Relaxed crystal structures

Pd3Sc2Te3 (Imm2), relaxed in r2SCAN+rVV10:
{"group": "Imm2", "cell": {"a": 4.451, "b": 13.284, "c": 6.314}, "sites": [["Sc", "4d", 0, 0.3333, 0], ["Te", "2a", 0, 0, 0.5027], ["Te", "4d", 0, 0.3393, 0.4985], ["Pd", "2b", 0, 0.5, 0.767], ["Pd", "4d", 0, 0.1721, 0.7433]]}

PdHfTe2 (P3m1), relaxed in r2SCAN+rVV10:
{"group": "P3m1", "cell": {"a": 4.262, "c": 7.053}, "sites": [["Hf", "1a", 0, 0, 0], ["Pd", "1b", "1/3", "2/3", 0.1497], ["Te", "1b", "1/3", "2/3", 0.7663], ["Te", "1c", "2/3", "1/3", 0.3081]]}

PdTiTe2 (P3m1), relaxed in r2SCAN+rVV10:
{"group": "P3m1", "cell": {"a": 4.129, "c": 7.027}, "sites": [["Ti", "1a", 0, 0, 0], ["Pd", "1b", "1/3", "2/3", 0.1475], ["Te", "1b", "1/3", "2/3", 0.7748], ["Te", "1c", "2/3", "1/3", 0.3159]]}

Pd2TiTe2 (I-42d), relaxed in r2SCAN+rVV10:
{"group": "I-42d", "cell": {"a": 6.183, "c": 12.064}, "sites": [["Ti", "4a", 0, 0, 0], ["Pd", "8d", 0.2228, 0.25, 0.125], ["Te", "8c", 0, 0, 0.2614]]}

Pd2TiTe2 (I-42d), relaxed in PBEsol:
{"group": "I-42d", "cell": {"a": 6.153, "c": 12.02}, "sites": [["Ti", "4a", 0, 0, 0], ["Pd", "8d", 0.2252, 0.25, 0.125], ["Te", "8c", 0, 0, 0.2606]]}

Pd3Ti2Te4 (Cm), relaxed in PBEsol:
{"group": "Cm", "cell": {"a": 14.001, "b": 4.306, "c": 7.377, "beta": 103.5}, "sites": [["Ti", "2a", 0, 0, 0], ["Ti", "2a", 0.2533, 0, 0.7231], ["Pd", "2a", 0.0598, 0, 0.6915], ["Pd", "2a", 0.5591, 0, 0.1778], ["Pd", "2a", 0.8145, 0, 0.9259], ["Te", "2a", 0.8623, 0, 0.6026], ["Te", "2a", 0.129, 0, 0.3804], ["Te", "2a", 0.367, 0, 0.1432], ["Te", "2a", 0.6226, 0, 0.8721]]}

PdTiTe2 (Pmn21), relaxed in PBEsol:
{"group": "Pmn2_1", "cell": {"a": 3.966, "b": 8.006, "c": 6.298}, "sites": [["Ti", "2a", 0, 0.151, 0], ["Te", "2a", 0, 0.1494, 0.5613], ["Te", "2a", 0, 0.6166, 0.5033], ["Pd", "2a", 0, 0.8702, 0.7852]]}

Nb2Pd5Te5 (C2), relaxed in r2SCAN+rVV10:
{"group": "C2", "cell": {"a": 13.463, "b": 6.363, "c": 9.597, "beta": 134.85}, "sites": [["Nb", "4c", 0.4005, 0, 0.2012], ["Te", "2a", 0, 0.4935, 0], ["Te", "4c", 0.4103, 0.5075, 0.2149], ["Te", "4c", 0.2159, 0.4988, 0.6153], ["Pd", "4c", 0.2048, 0.2522, 0.0922], ["Pd", "2b", 0, 0.2734, 0.5], ["Pd", "4c", 0.5911, 0.2325, 0.2965]]}

Pd2TiTe2 (P-3m1), relaxed in PBEsol:
{"group": "P-3m1", "cell": {"a": 4.295, "c": 7.096}, "sites": [["Ti", "1a", 0, 0, 0], ["Pd", "2d", "1/3", "2/3", 0.1226], ["Te", "2d", "1/3", "2/3", 0.7175]]}

Pd2TiTe2 (P-4m2), relaxed in PBEsol:
{"group": "P-4m2", "cell": {"a": 4.423, "c": 5.832}, "sites": [["Ti", "1a", 0, 0, 0], ["Pd", "2g", 0, 0.5, 0.2342], ["Te", "1b", 0.5, 0.5, 0], ["Te", "1d", 0, 0, 0.5]]}

Pd2ZrTe2 (I-42d), relaxed in r2SCAN+rVV10:
{"group": "I-42d", "cell": {"a": 6.3, "c": 12.393}, "sites": [["Zr", "4a", 0, 0, 0], ["Pd", "8d", 0.2337, 0.25, 0.125], ["Te", "8c", 0, 0, 0.2577]]}
